Relaxed crystal structures

CaZrO3 (Pnma), relaxed in r2SCAN0:
{"group": "Pnma", "cell": {"a": 5.742, "b": 7.978, "c": 5.559}, "sites": [["Ca", "4c", 0.051, 0.25, 0.4865], ["Zr", "4a", 0, 0, 0], ["O", "4c", 0.4588, 0.25, 0.6063], ["O", "8d", 0.2007, 0.5565, 0.6982]]}

Ca16Zr15GeO48 (P-1), relaxed in r2SCAN0:
{"group": "P-1", "cell": {"a": 11.077, "b": 11.23, "c": 11.254, "alpha": 61.12, "beta": 60.54, "gamma": 60.49}, "sites": [["Ca", "2i", 0.1172, 0.1013, 0.1506], ["Ca", "2i", 0.1192, 0.6496, 0.1019], ["Ca", "2i", 0.1198, 0.1496, 0.5977], ["Ca", "2i", 0.1277, 0.5985, 0.6471], ["Ca", "2i", 0.3824, 0.9012, 0.8493], ["Ca", "2i", 0.3843, 0.3507, 0.8943], ["Ca", "2i", 0.3838, 0.4032, 0.3557], ["Ca", "2i", 0.3854, 0.8404, 0.4022], ["Zr", "1a", 0, 0, 0], ["Zr", "1b", 0, 0, 0.5], ["Zr", "1c", 0, 0.5, 0], ["Zr", "1d", 0.5, 0, 0], ["Zr", "1e", 0.5, 0.5, 0], ["Zr", "1f", 0.5, 0, 0.5], ["Zr", "1g", 0, 0.5, 0.5], ["Zr", "2i", 0.2501, 0.2512, 0.2496], ["Zr", "2i", 0.2513, 0.2522, 0.749], ["Zr", "2i", 0.2507, 0.7488, 0.2533], ["Zr", "2i", 0.2531, 0.7469, 0.7495], ["Ge", "1h", 0.5, 0.5, 0.5], ["O", "2i", 0.0689, 0.1798, 0.3797], ["O", "2i", 0.0722, 0.878, 0.1783], ["O", "2i", 0.0728, 0.3801, 0.6768], ["O", "2i", 0.0726, 0.6773, 0.8733], ["O", "2i", 0.1204, 0.6305, 0.4288], ["O", "2i", 0.1227, 0.43, 0.1282], ["O", "2i", 0.1236, 0.1293, 0.9265], ["O", "2i", 0.1266, 0.9238, 0.6265], ["O", "2i", 0.178, 0.3939, 0.8567], ["O", "2i", 0.1784, 0.8536, 0.8947], ["O", "2i", 0.1784, 0.8967, 0.3542], ["O", "2i", 0.1813, 0.3551, 0.3955], ["O", "2i", 0.3208, 0.1468, 0.103], ["O", "2i", 0.3224, 0.108, 0.6433], ["O", "2i", 0.3237, 0.6029, 0.149], ["O", "2i", 0.3418, 0.6303, 0.6043], ["O", "2i", 0.3755, 0.5706, 0.8742], ["O", "2i", 0.3766, 0.07, 0.3722], ["O", "2i", 0.3802, 0.8672, 0.0747], ["O", "2i", 0.3819, 0.3821, 0.5754], ["O", "2i", 0.4253, 0.6167, 0.3402], ["O", "2i", 0.4295, 0.1205, 0.8218], ["O", "2i", 0.4304, 0.8211, 0.6227], ["O", "2i", 0.4309, 0.3209, 0.1201]]}

Ca16Zr15VO48 (P-1), relaxed in r2SCAN0:
{"group": "P-1", "cell": {"a": 11.082, "b": 11.243, "c": 11.253, "alpha": 90.05, "beta": 119.38, "gamma": 119.46}, "sites": [["Ca", "2i", 0.2168, 0.0991, 0.8495], ["Ca", "2i", 0.2268, 0.5985, 0.3527], ["Ca", "2i", 0.23, 0.8502, 0.5977], ["Ca", "2i", 0.234, 0.3511, 0.1043], ["Ca", "2i", 0.2692, 0.6492, 0.8995], ["Ca", "2i", 0.2723, 0.1596, 0.4026], ["Ca", "2i", 0.2813, 0.8983, 0.1511], ["Ca", "2i", 0.2849, 0.4018, 0.6436], ["Zr", "1a", 0, 0, 0], ["Zr", "1b", 0, 0, 0.5], ["Zr", "1c", 0, 0.5, 0], ["Zr", "1d", 0.5, 0, 0], ["Zr", "1e", 0.5, 0.5, 0], ["Zr", "1f", 0.5, 0, 0.5], ["Zr", "1g", 0, 0.5, 0.5], ["Zr", "2i", 0.0008, 0.2509, 0.7502], ["Zr", "2i", 0.002, 0.2517, 0.2508], ["Zr", "2i", 0.4987, 0.7497, 0.7472], ["Zr", "2i", 0.4999, 0.252, 0.7494], ["V", "1h", 0.5, 0.5, 0.5], ["O", "2i", 0.0322, 0.8534, 0.1032], ["O", "2i", 0.035, 0.3546, 0.6041], ["O", "2i", 0.0488, 0.12, 0.1777], ["O", "2i", 0.0514, 0.622, 0.6781], ["O", "2i", 0.0529, 0.4295, 0.8723], ["O", "2i", 0.0538, 0.93, 0.3725], ["O", "2i", 0.0708, 0.8931, 0.6439], ["O", "2i", 0.0717, 0.3941, 0.1436], ["O", "2i", 0.2483, 0.1784, 0.623], ["O", "2i", 0.2486, 0.8716, 0.928], ["O", "2i", 0.2495, 0.6775, 0.125], ["O", "2i", 0.2512, 0.6279, 0.5706], ["O", "2i", 0.2515, 0.8205, 0.3789], ["O", "2i", 0.2516, 0.3212, 0.8795], ["O", "2i", 0.2531, 0.1341, 0.0759], ["O", "2i", 0.2569, 0.3779, 0.4235], ["O", "2i", 0.4258, 0.1057, 0.3559], ["O", "2i", 0.4275, 0.603, 0.8507], ["O", "2i", 0.4457, 0.5709, 0.1254], ["O", "2i", 0.4498, 0.8773, 0.8208], ["O", "2i", 0.4506, 0.0738, 0.629], ["O", "2i", 0.458, 0.3865, 0.3421], ["O", "2i", 0.4675, 0.146, 0.8958], ["O", "2i", 0.4721, 0.636, 0.3941]]}

Ca16Zr15WO48 (P-1), relaxed in r2SCAN0:
{"group": "P-1", "cell": {"a": 11.107, "b": 11.259, "c": 11.273, "alpha": 89.92, "beta": 60.58, "gamma": 60.54}, "sites": [["Ca", "2i", 0.2166, 0.9007, 0.1501], ["Ca", "2i", 0.2208, 0.4022, 0.6497], ["Ca", "2i", 0.2311, 0.1502, 0.4016], ["Ca", "2i", 0.2317, 0.6504, 0.8986], ["Ca", "2i", 0.2685, 0.3502, 0.1], ["Ca", "2i", 0.2695, 0.8443, 0.5996], ["Ca", "2i", 0.281, 0.1012, 0.8494], ["Ca", "2i", 0.2842, 0.5978, 0.3533], ["Zr", "1a", 0, 0, 0], ["Zr", "1b", 0, 0, 0.5], ["Zr", "1c", 0, 0.5, 0], ["Zr", "1d", 0.5, 0, 0], ["Zr", "1e", 0.5, 0.5, 0], ["Zr", "1f", 0.5, 0, 0.5], ["Zr", "1g", 0, 0.5, 0.5], ["Zr", "2i", 0.0002, 0.2503, 0.2507], ["Zr", "2i", 0.0004, 0.7496, 0.2502], ["Zr", "2i", 0.4994, 0.2499, 0.251], ["Zr", "2i", 0.499, 0.7498, 0.2498], ["W", "1h", 0.5, 0.5, 0.5], ["O", "2i", 0.0324, 0.1462, 0.896], ["O", "2i", 0.0338, 0.6458, 0.3961], ["O", "2i", 0.0476, 0.8806, 0.8231], ["O", "2i", 0.0512, 0.5715, 0.1286], ["O", "2i", 0.0518, 0.0709, 0.6285], ["O", "2i", 0.0526, 0.378, 0.3214], ["O", "2i", 0.0716, 0.6059, 0.8562], ["O", "2i", 0.0749, 0.104, 0.3543], ["O", "2i", 0.2471, 0.6275, 0.5768], ["O", "2i", 0.2484, 0.8213, 0.379], ["O", "2i", 0.2499, 0.1286, 0.0709], ["O", "2i", 0.2497, 0.3228, 0.8761], ["O", "2i", 0.2514, 0.1787, 0.621], ["O", "2i", 0.2512, 0.3719, 0.4288], ["O", "2i", 0.2514, 0.6779, 0.1206], ["O", "2i", 0.2521, 0.8683, 0.9258], ["O", "2i", 0.426, 0.895, 0.6448], ["O", "2i", 0.4269, 0.3956, 0.1465], ["O", "2i", 0.4486, 0.4289, 0.8714], ["O", "2i", 0.4497, 0.1216, 0.1786], ["O", "2i", 0.4504, 0.9259, 0.3715], ["O", "2i", 0.4538, 0.6185, 0.6695], ["O", "2i", 0.4669, 0.8538, 0.1046], ["O", "2i", 0.4694, 0.3612, 0.6045]]}

Ca16Zr15TiO48 (P-1), relaxed in r2SCAN0:
{"group": "P-1", "cell": {"a": 11.088, "b": 11.249, "c": 11.266, "alpha": 61.13, "beta": 60.54, "gamma": 60.5}, "sites": [["Ca", "2i", 0.1175, 0.1009, 0.1508], ["Ca", "2i", 0.1195, 0.15, 0.598], ["Ca", "2i", 0.1188, 0.6497, 0.1011], ["Ca", "2i", 0.1259, 0.5987, 0.6477], ["Ca", "2i", 0.3831, 0.4032, 0.3541], ["Ca", "2i", 0.3827, 0.9007, 0.8494], ["Ca", "2i", 0.3838, 0.3503, 0.8955], ["Ca", "2i", 0.3847, 0.8425, 0.4019], ["Zr", "1a", 0, 0, 0], ["Zr", "1b", 0, 0, 0.5], ["Zr", "1c", 0, 0.5, 0], ["Zr", "1d", 0.5, 0, 0], ["Zr", "1e", 0.5, 0.5, 0], ["Zr", "1f", 0.5, 0, 0.5], ["Zr", "1g", 0, 0.5, 0.5], ["Zr", "2i", 0.25, 0.251, 0.2497], ["Zr", "2i", 0.2505, 0.2512, 0.7497], ["Zr", "2i", 0.2501, 0.7495, 0.2519], ["Zr", "2i", 0.252, 0.7482, 0.7498], ["Ti", "1h", 0.5, 0.5, 0.5], ["O", "2i", 0.0694, 0.1793, 0.3792], ["O", "2i", 0.0711, 0.8785, 0.1785], ["O", "2i", 0.0721, 0.3793, 0.6772], ["O", "2i", 0.0722, 0.6775, 0.8752], ["O", "2i", 0.1216, 0.6294, 0.4286], ["O", "2i", 0.1229, 0.1292, 0.9274], ["O", "2i", 0.1227, 0.4293, 0.1283], ["O", "2i", 0.1251, 0.9252, 0.6274], ["O", "2i", 0.178, 0.3945, 0.8558], ["O", "2i", 0.1789, 0.8538, 0.8953], ["O", "2i", 0.1785, 0.8959, 0.3546], ["O", "2i", 0.1805, 0.3549, 0.3956], ["O", "2i", 0.3213, 0.1465, 0.1034], ["O", "2i", 0.3221, 0.1064, 0.6444], ["O", "2i", 0.3229, 0.6036, 0.1477], ["O", "2i", 0.3357, 0.6352, 0.6046], ["O", "2i", 0.3769, 0.0707, 0.3719], ["O", "2i", 0.3767, 0.5709, 0.8726], ["O", "2i", 0.3789, 0.8689, 0.0738], ["O", "2i", 0.38, 0.3789, 0.575], ["O", "2i", 0.4261, 0.6183, 0.3345], ["O", "2i", 0.4293, 0.1213, 0.8218], ["O", "2i", 0.4303, 0.3214, 0.1203], ["O", "2i", 0.4304, 0.8211, 0.6216]]}

Ca16Zr15RuO48 (P-1), relaxed in r2SCAN0:
{"group": "P-1", "cell": {"a": 11.097, "b": 11.246, "c": 11.271, "alpha": 61.21, "beta": 60.52, "gamma": 60.47}, "sites": [["Ca", "2i", 0.1177, 0.1016, 0.1506], ["Ca", "2i", 0.1182, 0.6496, 0.1015], ["Ca", "2i", 0.119, 0.1501, 0.5976], ["Ca", "2i", 0.1245, 0.5978, 0.6483], ["Ca", "2i", 0.3833, 0.3498, 0.8961], ["Ca", "2i", 0.383, 0.4049, 0.3539], ["Ca", "2i", 0.3835, 0.9011, 0.8496], ["Ca", "2i", 0.3859, 0.8414, 0.4001], ["Zr", "1a", 0, 0, 0], ["Zr", "1b", 0, 0, 0.5], ["Zr", "1c", 0, 0.5, 0], ["Zr", "1d", 0.5, 0, 0], ["Zr", "1e", 0.5, 0.5, 0], ["Zr", "1f", 0.5, 0, 0.5], ["Zr", "1g", 0, 0.5, 0.5], ["Zr", "2i", 0.2503, 0.2509, 0.25], ["Zr", "2i", 0.2502, 0.2507, 0.7494], ["Zr", "2i", 0.2499, 0.75, 0.2511], ["Zr", "2i", 0.2523, 0.7493, 0.7506], ["Ru", "1h", 0.5, 0.5, 0.5], ["O", "2i", 0.0696, 0.1793, 0.3796], ["O", "2i", 0.0703, 0.8791, 0.1784], ["O", "2i", 0.0712, 0.3794, 0.6776], ["O", "2i", 0.0736, 0.6769, 0.8745], ["O", "2i", 0.121, 0.63, 0.4286], ["O", "2i", 0.1216, 0.1296, 0.9283], ["O", "2i", 0.1223, 0.429, 0.1287], ["O", "2i", 0.1263, 0.9238, 0.6269], ["O", "2i", 0.1775, 0.3939, 0.8564], ["O", "2i", 0.1778, 0.8969, 0.3539], ["O", "2i", 0.1799, 0.8534, 0.8949], ["O", "2i", 0.1809, 0.3549, 0.3956], ["O", "2i", 0.3211, 0.1048, 0.6454], ["O", "2i", 0.3213, 0.1465, 0.1036], ["O", "2i", 0.3219, 0.6043, 0.1466], ["O", "2i", 0.3365, 0.6334, 0.6037], ["O", "2i", 0.3773, 0.3755, 0.5766], ["O", "2i", 0.3776, 0.0704, 0.3714], ["O", "2i", 0.3782, 0.5707, 0.8711], ["O", "2i", 0.3786, 0.8695, 0.0736], ["O", "2i", 0.4248, 0.6218, 0.3306], ["O", "2i", 0.4285, 0.1198, 0.8229], ["O", "2i", 0.4301, 0.3216, 0.1197], ["O", "2i", 0.4311, 0.8203, 0.6205]]}

Ca16HfZr15O48 (P-1), relaxed in r2SCAN0:
{"group": "P-1", "cell": {"a": 11.115, "b": 11.289, "c": 11.29, "alpha": 89.91, "beta": 60.52, "gamma": 60.51}, "sites": [["Ca", "2i", 0.2179, 0.4002, 0.6504], ["Ca", "2i", 0.2177, 0.9005, 0.15], ["Ca", "2i", 0.2314, 0.1503, 0.4003], ["Ca", "2i", 0.2311, 0.6507, 0.9005], ["Ca", "2i", 0.2684, 0.8497, 0.6], ["Ca", "2i", 0.2686, 0.3496, 0.0995], ["Ca", "2i", 0.2816, 0.0996, 0.8497], ["Ca", "2i", 0.2822, 0.5996, 0.3496], ["Hf", "1a", 0, 0, 0], ["Zr", "1b", 0, 0, 0.5], ["Zr", "1c", 0, 0.5, 0], ["Zr", "1d", 0.5, 0, 0], ["Zr", "1e", 0.5, 0.5, 0], ["Zr", "1f", 0.5, 0, 0.5], ["Zr", "1g", 0, 0.5, 0.5], ["Zr", "1h", 0.5, 0.5, 0.5], ["Zr", "2i", 0, 0.2499, 0.2498], ["Zr", "2i", 0, 0.2498, 0.75], ["Zr", "2i", 0.4999, 0.7501, 0.2501], ["Zr", "2i", 0.4997, 0.7502, 0.7501], ["O", "2i", 0.0323, 0.1445, 0.8955], ["O", "2i", 0.0326, 0.6456, 0.3955], ["O", "2i", 0.0505, 0.3785, 0.3221], ["O", "2i", 0.05, 0.8789, 0.8233], ["O", "2i", 0.0508, 0.072, 0.6284], ["O", "2i", 0.0506, 0.5724, 0.1283], ["O", "2i", 0.0736, 0.1044, 0.3543], ["O", "2i", 0.0737, 0.6044, 0.8545], ["O", "2i", 0.2488, 0.1286, 0.072], ["O", "2i", 0.2487, 0.322, 0.8786], ["O", "2i", 0.2486, 0.6289, 0.5723], ["O", "2i", 0.2487, 0.8221, 0.3787], ["O", "2i", 0.2504, 0.8722, 0.9275], ["O", "2i", 0.2512, 0.1779, 0.6218], ["O", "2i", 0.2514, 0.3714, 0.4278], ["O", "2i", 0.2513, 0.678, 0.1215], ["O", "2i", 0.4265, 0.8954, 0.6453], ["O", "2i", 0.4266, 0.3953, 0.1454], ["O", "2i", 0.4493, 0.4279, 0.8715], ["O", "2i", 0.4493, 0.928, 0.3714], ["O", "2i", 0.4496, 0.1214, 0.1778], ["O", "2i", 0.4496, 0.6213, 0.6779], ["O", "2i", 0.4674, 0.3544, 0.6044], ["O", "2i", 0.4672, 0.8545, 0.1045]]}

Ca16CeZr15O48 (P-1), relaxed in r2SCAN0:
{"group": "P-1", "cell": {"a": 11.144, "b": 11.312, "c": 11.334, "alpha": 89.93, "beta": 60.56, "gamma": 60.53}, "sites": [["Ca", "2i", 0.2165, 0.4016, 0.1506], ["Ca", "2i", 0.2216, 0.899, 0.6453], ["Ca", "2i", 0.2305, 0.6504, 0.4001], ["Ca", "2i", 0.2362, 0.152, 0.8992], ["Ca", "2i", 0.2693, 0.35, 0.5983], ["Ca", "2i", 0.2736, 0.845, 0.1022], ["Ca", "2i", 0.2815, 0.1009, 0.3493], ["Ca", "2i", 0.284, 0.5948, 0.8494], ["Ce", "1a", 0, 0, 0], ["Zr", "1b", 0, 0, 0.5], ["Zr", "1c", 0, 0.5, 0], ["Zr", "1d", 0.5, 0, 0], ["Zr", "1e", 0.5, 0.5, 0], ["Zr", "1f", 0.5, 0, 0.5], ["Zr", "1g", 0, 0.5, 0.5], ["Zr", "1h", 0.5, 0.5, 0.5], ["Zr", "2i", 0, 0.2505, 0.2511], ["Zr", "2i", 0.0018, 0.2504, 0.7479], ["Zr", "2i", 0.4974, 0.2519, 0.2509], ["Zr", "2i", 0.4993, 0.7505, 0.2512], ["O", "2i", 0.0314, 0.1469, 0.3976], ["O", "2i", 0.0307, 0.6477, 0.8973], ["O", "2i", 0.0485, 0.382, 0.8218], ["O", "2i", 0.0497, 0.8779, 0.3233], ["O", "2i", 0.0508, 0.572, 0.6279], ["O", "2i", 0.0564, 0.0682, 0.1363], ["O", "2i", 0.0733, 0.604, 0.3551], ["O", "2i", 0.0876, 0.1041, 0.8436], ["O", "2i", 0.2476, 0.3227, 0.3786], ["O", "2i", 0.2481, 0.6295, 0.0734], ["O", "2i", 0.25, 0.13, 0.5693], ["O", "2i", 0.2512, 0.6777, 0.6226], ["O", "2i", 0.2512, 0.8713, 0.4267], ["O", "2i", 0.2518, 0.1784, 0.1219], ["O", "2i", 0.2516, 0.372, 0.9261], ["O", "2i", 0.2584, 0.8102, 0.8741], ["O", "2i", 0.4282, 0.3946, 0.6447], ["O", "2i", 0.4287, 0.8953, 0.1457], ["O", "2i", 0.4447, 0.4297, 0.3753], ["O", "2i", 0.4491, 0.6227, 0.1772], ["O", "2i", 0.4494, 0.9271, 0.8719], ["O", "2i", 0.4502, 0.1222, 0.6765], ["O", "2i", 0.4647, 0.3564, 0.1052], ["O", "2i", 0.4682, 0.8541, 0.6046]]}

Ca16LaZr15O48 (P-1), relaxed in r2SCAN0:
{"group": "P-1", "cell": {"a": 11.174, "b": 11.316, "c": 11.341, "alpha": 61.33, "beta": 60.64, "gamma": 60.65}, "sites": [["Ca", "2i", 0.1318, 0.1046, 0.6431], ["Ca", "2i", 0.1334, 0.5928, 0.1516], ["Ca", "2i", 0.1336, 0.6473, 0.5979], ["Ca", "2i", 0.1423, 0.1526, 0.0988], ["Ca", "2i", 0.3665, 0.3495, 0.4018], ["Ca", "2i", 0.3658, 0.3997, 0.8496], ["Ca", "2i", 0.3677, 0.8994, 0.3495], ["Ca", "2i", 0.377, 0.844, 0.8993], ["La", "1a", 0, 0, 0], ["Zr", "1b", 0, 0, 0.5], ["Zr", "1c", 0, 0.5, 0], ["Zr", "1d", 0.5, 0, 0], ["Zr", "1e", 0.5, 0.5, 0], ["Zr", "1f", 0.5, 0, 0.5], ["Zr", "1g", 0, 0.5, 0.5], ["Zr", "1h", 0.5, 0.5, 0.5], ["Zr", "2i", 0.2499, 0.249, 0.2519], ["Zr", "2i", 0.2524, 0.7462, 0.2514], ["Zr", "2i", 0.2527, 0.2479, 0.7488], ["Zr", "2i", 0.2575, 0.7453, 0.7455], ["O", "2i", 0.0634, 0.9014, 0.8341], ["O", "2i", 0.0723, 0.351, 0.8983], ["O", "2i", 0.074, 0.3936, 0.3558], ["O", "2i", 0.0741, 0.8526, 0.3976], ["O", "2i", 0.1266, 0.3233, 0.6221], ["O", "2i", 0.1292, 0.1197, 0.3244], ["O", "2i", 0.1327, 0.6161, 0.8226], ["O", "2i", 0.1379, 0.7996, 0.1319], ["O", "2i", 0.1763, 0.3708, 0.0756], ["O", "2i", 0.1785, 0.8707, 0.5736], ["O", "2i", 0.1802, 0.5686, 0.3802], ["O", "2i", 0.2051, 0.0669, 0.8549], ["O", "2i", 0.3204, 0.6331, 0.9272], ["O", "2i", 0.3224, 0.1295, 0.4269], ["O", "2i", 0.3228, 0.428, 0.6292], ["O", "2i", 0.3228, 0.9258, 0.1283], ["O", "2i", 0.3732, 0.1783, 0.8801], ["O", "2i", 0.373, 0.3781, 0.1767], ["O", "2i", 0.373, 0.6771, 0.3822], ["O", "2i", 0.3731, 0.8775, 0.6772], ["O", "2i", 0.4244, 0.1048, 0.1461], ["O", "2i", 0.4303, 0.6033, 0.6461], ["O", "2i", 0.4326, 0.1489, 0.5987], ["O", "2i", 0.4339, 0.6407, 0.1066]]}
